Relaxed surfaces of HfGe2O6 (P42/mnm)

Miller indices refer to the conventional cell with roughly a = 4.6 Å, c = 9.0 Å. A slab's termination, or an adsorbate's site, needn't be the most stable one. Unless it was free, the lattice is the bulk crystal's, which may come from another functional.

A (110) slab (12 Ge, 6 Hf and 36 O atoms), relaxed in r2SCAN:
54
Lattice="6.4618 0 0 0 8.9561 0 0 0 24.0851" pbc="T T F"
O 0 0 7.587
O 0 2.861 7.555
O 0 6.095 7.555
O 2.013 1.641 8.648
O 4.449 1.641 8.648
Hf 0 4.478 8.646
O 2.013 7.316 8.648
O 4.449 7.316 8.648
Ge 0 1.476 8.662
Ge 0 7.481 8.662
O 2.091 4.478 8.758
O 4.371 4.478 8.758
Hf 3.231 0 8.856
Ge 3.231 3.003 8.974
Ge 3.231 5.953 8.974
O 0 0 9.963
O 0 2.878 10.168
O 0 6.078 10.168
O 3.231 0 10.827
O 3.231 2.881 10.763
O 3.231 6.075 10.763
Hf 0 0 12.043
O 1.371 1.539 12.043
Ge 3.231 1.48 12.043
O 5.091 1.539 12.043
Ge 0 3 12.043
O 1.199 4.478 12.043
Hf 3.231 4.478 12.043
O 5.262 4.478 12.043
Ge 0 5.957 12.043
O 1.371 7.418 12.043
O 5.091 7.418 12.043
Ge 3.231 7.476 12.043
O 3.231 0 13.258
O 3.231 2.881 13.323
O 3.231 6.075 13.323
O 0 2.878 13.917
O 0 6.078 13.917
O 0 0 14.122
Ge 3.231 3.003 15.111
Ge 3.231 5.953 15.111
Hf 3.231 0 15.229
O 2.091 4.478 15.327
O 4.371 4.478 15.327
Ge 0 1.476 15.423
O 2.013 1.641 15.437
O 4.449 1.641 15.437
Hf 0 4.478 15.439
O 2.013 7.316 15.437
O 4.449 7.316 15.437
Ge 0 7.481 15.423
O 0 0 16.498
O 0 2.861 16.53
O 0 6.095 16.53

A (110) slab with H added as an adsorbate (12 Ge, 1 H, 6 Hf and 36 O atoms), relaxed in r2SCAN with the first 33 atoms held:
55
Lattice="6.4618 0 0 0 8.9561 0 0 0 24.0851" pbc="T T F"
O 0 0 6.337
O 0 2.861 6.305
O 0 6.095 6.305
Ge 0 1.476 7.412
O 2.013 1.641 7.398
O 4.449 1.641 7.398
Hf 0 4.478 7.396
O 2.013 7.316 7.398
O 4.449 7.316 7.398
Ge 0 7.481 7.412
O 2.091 4.478 7.508
O 4.371 4.478 7.508
Hf 3.231 0 7.606
Ge 3.231 3.003 7.724
Ge 3.231 5.953 7.724
O 0 0 8.713
O 0 2.878 8.918
O 0 6.078 8.918
O 3.231 2.881 9.513
O 3.231 6.075 9.513
O 3.231 0 9.577
Hf 0 0 10.793
O 1.371 1.539 10.793
Ge 3.231 1.48 10.793
O 5.091 1.539 10.793
Ge 0 3 10.793
O 1.199 4.478 10.793
Hf 3.231 4.478 10.793
O 5.262 4.478 10.793
Ge 0 5.957 10.793
O 1.371 7.418 10.793
O 5.091 7.418 10.793
Ge 3.231 7.476 10.793
O 3.234 0 11.964
O 3.226 2.867 12.077
O 3.226 6.088 12.079
O 0.007 2.881 12.68
O 0.007 6.074 12.681
O 6.437 0.001 12.937
Hf 3.272 0 13.922
Ge 3.224 2.995 13.904
Ge 3.224 5.959 13.907
Ge 0.009 1.546 14.07
O 2.068 4.475 14.06
O 4.384 4.475 14.056
Ge 0.009 7.411 14.07
O 1.963 1.534 14.175
O 4.502 1.584 14.161
Hf 6.456 4.478 14.245
O 1.961 7.425 14.174
O 4.504 7.375 14.16
O 6.382 0.001 15.284
O 0.014 2.834 15.303
O 0.014 6.122 15.303
H 0.267 0.002 16.18

A (110) slab with H added as an adsorbate (12 Ge, 1 H, 6 Hf and 36 O atoms, net moment 1 μB), relaxed in HSE06+D4 with the first 33 atoms held:
55
Lattice="6.4618 0 0 0 8.9561 0 0 0 24.0851" pbc="T T F"
O 0 0 6.337
O 0 2.861 6.305
O 0 6.095 6.305
Ge 0 1.476 7.412
O 2.013 1.641 7.398
O 4.449 1.641 7.398
Hf 0 4.478 7.396
O 2.013 7.316 7.398
O 4.449 7.316 7.398
Ge 0 7.481 7.412
O 2.091 4.478 7.508
O 4.371 4.478 7.508
Hf 3.231 0 7.606
Ge 3.231 3.003 7.724
Ge 3.231 5.953 7.724
O 0 0 8.713
O 0 2.878 8.918
O 0 6.078 8.918
O 3.231 2.881 9.513
O 3.231 6.075 9.513
O 3.231 0 9.577
Hf 0 0 10.793
O 1.371 1.539 10.793
Ge 3.231 1.48 10.793
O 5.091 1.539 10.793
Ge 0 3 10.793
O 1.199 4.478 10.793
Hf 3.231 4.478 10.793
O 5.262 4.478 10.793
Ge 0 5.957 10.793
O 1.371 7.418 10.793
O 5.091 7.418 10.793
Ge 3.231 7.476 10.793
O 3.23 6.107 12.03
O 3.243 8.95 11.951
O 3.223 2.878 12.101
O 0.018 2.871 12.655
O 0.004 6.077 12.654
O 6.408 8.892 12.915
Ge 3.222 5.998 13.813
Hf 3.302 0.026 13.907
Ge 0.022 1.509 14.034
Ge 3.248 3.059 13.97
O 2.059 4.611 13.985
O 4.404 4.587 13.982
Ge 0.03 7.379 14.041
O 1.892 1.391 14.098
O 4.571 1.533 14.083
O 1.996 7.366 14.142
Hf 0.003 4.465 14.196
O 4.455 7.305 14.165
O 0.041 2.82 15.245
O 0.018 6.105 15.271
O 6.363 8.889 15.251
H 0.208 8.847 16.157

A (110) slab (12 Ge, 6 Hf and 36 O atoms), relaxed in HSE06+D4 with the first 33 atoms held:
54
Lattice="6.4618 0 0 0 8.9561 0 0 0 24.0851" pbc="T T F"
O 0 0 6.337
O 0 2.861 6.305
O 0 6.095 6.305
Ge 0 1.476 7.412
O 2.013 1.641 7.398
O 4.449 1.641 7.398
Hf 0 4.478 7.396
O 2.013 7.316 7.398
O 4.449 7.316 7.398
Ge 0 7.481 7.412
O 2.091 4.478 7.508
O 4.371 4.478 7.508
Hf 3.231 0 7.606
Ge 3.231 3.003 7.724
Ge 3.231 5.953 7.724
O 0 0 8.713
O 0 2.878 8.918
O 0 6.078 8.918
O 3.231 2.881 9.513
O 3.231 6.075 9.513
O 3.231 0 9.577
Hf 0 0 10.793
O 1.371 1.539 10.793
Ge 3.231 1.48 10.793
O 5.091 1.539 10.793
Ge 0 3 10.793
O 1.199 4.478 10.793
Hf 3.231 4.478 10.793
O 5.262 4.478 10.793
Ge 0 5.957 10.793
O 1.371 7.418 10.793
O 5.091 7.418 10.793
Ge 3.231 7.476 10.793
O 3.231 0 11.999
O 3.231 2.878 12.059
O 3.231 6.078 12.059
O 0 2.87 12.655
O 0 6.086 12.655
O 0 0 12.86
Ge 3.231 3.002 13.839
Ge 3.231 5.954 13.839
Hf 3.231 0 13.968
Ge 0 1.475 14.146
O 2.095 4.478 14.051
O 4.366 4.478 14.051
Ge 0 7.481 14.146
O 2.017 1.643 14.162
O 4.445 1.643 14.162
Hf 0 4.478 14.162
O 2.017 7.313 14.162
O 4.445 7.313 14.162
O 0 0 15.213
O 0 2.859 15.247
O 0 6.097 15.247
